Relaxed structures from a DFT study of gaseous Ag(PF3); name: (trifluorophosphine)silver

They can include metastable forms and fragments. An ion may have rearranged or come apart. Learned potentials proposed many of the starting structures.

The neutral form of Ag(PF3) (1 Ag, 3 F and 1 P atoms, doublet), relaxed in ωB97X-D3(BJ):
5
pbc="F F F"
Ag 1.04 -1.429 1.844
F -1.389 0.208 0.325
P 0.136 0.3 -0.038
F 0.154 -0.708 -1.242
F 0.059 1.629 -0.889

The cation of Ag(PF3) (1 Ag, 3 F and 1 P atoms, charge +1, singlet), relaxed in ωB97X-D3(BJ):
5
pbc="F F F"
Ag -1.128 -1.495 1.379
F 1.35 -0.463 -0.654
P 0.041 0.055 -0.05
F 0.47 1.371 0.607
F -0.733 0.532 -1.282

The anion of Ag(PF3) (1 Ag, 3 F and 1 P atoms, charge -1, singlet), relaxed in ωB97X-D3(BJ):
5
pbc="F F F"
Ag 0.969 -1.636 1.881
F -0.846 0.81 0.71
P 0.341 0.303 -0.219
F -0.428 -0.869 -0.971
F -0.035 1.392 -1.401
